Relaxed crystal structures

Hf6CN3 (Pm), relaxed in r2SCAN:
{"group": "Pm", "cell": {"a": 5.588, "b": 3.229, "c": 8.019, "beta": 103.38}, "sites": [["Hf", "1a", 0, 0, 0], ["Hf", "1b", 0.496, 0.5, 0], ["Hf", "1a", 0.7756, 0, 0.3352], ["Hf", "1b", 0.2754, 0.5, 0.335], ["Hf", "1a", 0.2189, 0, 0.6622], ["Hf", "1b", 0.7179, 0.5, 0.6621], ["C", "1a", 0.3862, 0, 0.1665], ["N", "1b", 0.8857, 0.5, 0.1639], ["N", "1a", 0.6099, 0, 0.8302], ["N", "1b", 0.1064, 0.5, 0.832]]}

Ta5NbC3 (P31m), relaxed in r2SCAN:
{"group": "P31m", "cell": {"a": 5.395, "c": 4.948}, "sites": [["Nb", "1a", 0, 0, 0.253], ["Ta", "2b", "1/3", "2/3", 0.2537], ["Ta", "3c", 0.667, 0, 0.7476], ["C", "3c", 0.3351, 0, -0.0005]]}

HfTa10Nb3C7 (P3), relaxed in r2SCAN:
{"group": "P3", "cell": {"a": 8.266, "c": 4.974}, "sites": [["Hf", "1a", 0, 0, 0.2651], ["Ta", "3d", 0.2865, 0.8572, 0.2529], ["Ta", "3d", 0.7141, 0.1431, 0.2504], ["Ta", "3d", 0.1909, 0.2392, 0.752], ["Nb", "3d", 0.4763, 0.0952, 0.7447], ["Ta", "1b", "1/3", "2/3", 0.7481], ["C", "3d", 0.8074, 0.7592, 0.9999], ["C", "3d", 0.5238, 0.9038, 0.0015], ["C", "1c", "2/3", "1/3", 0.0009]]}

HfTa9Nb2C6 (P31m), relaxed in r2SCAN:
{"group": "P31m", "cell": {"a": 5.413, "c": 9.951}, "sites": [["Hf", "1a", 0, 0, 0.1315], ["Ta", "2b", "1/3", "2/3", 0.1257], ["Ta", "3c", 0.6622, 0, 0.3756], ["C", "3c", 0.3309, 0, 0.5004], ["Ta", "1a", 0, 0, 0.626], ["Nb", "2b", "1/3", "2/3", 0.6273], ["Ta", "3c", 0.6692, 0, 0.8735], ["C", "3c", 0.3377, 0, 0.9984]]}

HfTa9Nb2C6 (Cm), relaxed in r2SCAN:
{"group": "Cm", "cell": {"a": 5.423, "b": 9.408, "c": 9.882, "beta": 89.63}, "sites": [["Hf", "2a", 0.336, 0, 0.1235], ["Ta", "4b", 0.8333, 0.1689, 0.1252], ["Ta", "2a", 0.6686, 0, 0.3759], ["Ta", "4b", 0.1773, 0.1686, 0.3783], ["Ta", "2a", 0.3361, 0, 0.6242], ["Nb", "4b", 0.8291, 0.1688, 0.6238], ["Ta", "2a", 0.661, 0, 0.8712], ["Ta", "4b", 0.1619, 0.1694, 0.8753], ["C", "2a", 0.9899, 0, 0.9976], ["C", "2a", 0.0024, 0, 0.5004], ["C", "4b", 0.006, 0.3305, 0.2534], ["C", "4b", -0.0057, 0.3335, 0.75]]}
